Relaxed structures: Im-3m Li(100) on P63/mmc Pt2B(0001)

3 cells of Li(100) on 5 of Pt2B(0001), with [01-1] along [1-100]; the film is strained by +3.1% and −0.8% in the plane and −1.3% along its normal. The learned potential PET-MAD placed the film on the substrate, for up to three pairs of terminations. DFT then relaxed up to 6 Å on each side of the interface, with the rest of the substrate held and the rest of the film rigid, and the same atoms of each slab alone.

The interface (B15Li21Pt30), relaxed in r2SCAN+rVV10:
66
Lattice="0 5.0633 0 -7.3082 -2.5316 0 0 0 38.4" pbc="T T F"
Pt -7.306 -0.848 6.735
Pt -4.383 -0.848 6.735
Pt -5.845 1.683 6.735
Pt -2.921 1.683 6.735
Pt -1.46 4.215 6.735
B -5.842 -1.689 8.078
B -7.303 0.843 8.078
B -4.38 0.843 8.078
B -1.457 0.843 8.078
B -2.918 3.375 8.078
Pt -7.305 -0.841 9.53
Pt -4.381 -0.841 9.53
Pt -5.843 1.691 9.53
Pt -2.92 1.691 9.53
Pt -1.458 4.222 9.53
Pt -5.846 -1.688 11.905
Pt -4.385 0.844 11.905
Pt -1.462 0.844 11.905
Pt -2.923 3.375 11.905
Pt 0 3.375 11.905
B -4.385 -0.844 13.291
B -5.846 1.688 13.291
B -2.923 1.688 13.291
B 0 1.688 13.291
B -1.462 4.219 13.291
Pt -5.846 -1.688 14.677
Pt -4.385 0.844 14.677
Pt -1.462 0.844 14.677
Pt -2.923 3.375 14.677
Pt 0 3.375 14.677
Pt -7.293 -0.814 17.046
Pt -2.902 1.716 17.044
Pt -4.365 -0.824 17.067
Pt -5.83 1.71 17.068
Pt -1.444 4.244 17.078
B -5.832 -1.673 18.417
B -7.285 0.871 18.439
B -4.368 0.857 18.415
B -1.445 0.862 18.42
B -2.911 3.402 18.439
Pt -7.283 -0.817 19.809
Pt -2.913 1.715 19.808
Pt -4.388 -0.811 19.854
Pt -5.806 1.722 19.854
Pt -1.442 4.245 19.863
Li -7.223 0.815 21.825
Li -1.45 0.984 21.784
Li -2.982 3.346 21.828
Li -5.907 -1.662 21.944
Li -4.303 0.867 21.942
Li -1.443 4.37 23.878
Li -4.126 -0.935 24.749
Li -6.081 1.578 24.746
Li -1.475 1.802 24.888
Li -6.333 -0.893 26.686
Li -3.896 1.639 26.686
Li -1.46 4.171 26.686
Li -3.899 -0.89 28.349
Li -6.335 1.642 28.349
Li -1.463 1.642 28.349
Li -6.336 -0.884 29.992
Li -3.9 1.647 29.992
Li -1.464 4.179 29.992
Li -3.903 -0.882 31.815
Li -6.339 1.649 31.815
Li -1.467 1.649 31.815

The strained slab of Im-3m Li(100) alone (Li21), relaxed in r2SCAN+rVV10:
21
Lattice="0 5.0633 0 -7.3082 -2.5316 0 0 0 24" pbc="T T F"
Li -3.9 -0.882 6.88
Li -6.33 1.648 6.875
Li -1.462 1.648 6.873
Li -6.332 -0.887 8.698
Li -3.894 1.642 8.697
Li -1.459 4.181 8.694
Li -3.894 -0.897 10.335
Li -6.33 1.641 10.333
Li -1.459 1.645 10.335
Li -6.331 -0.892 11.997
Li -3.895 1.64 11.997
Li -1.459 4.171 11.997
Li -3.898 -0.889 13.66
Li -6.334 1.642 13.66
Li -1.462 1.642 13.66
Li -6.335 -0.884 15.304
Li -3.899 1.648 15.304
Li -1.463 4.179 15.304
Li -3.902 -0.882 17.127
Li -6.338 1.65 17.127
Li -1.466 1.65 17.127
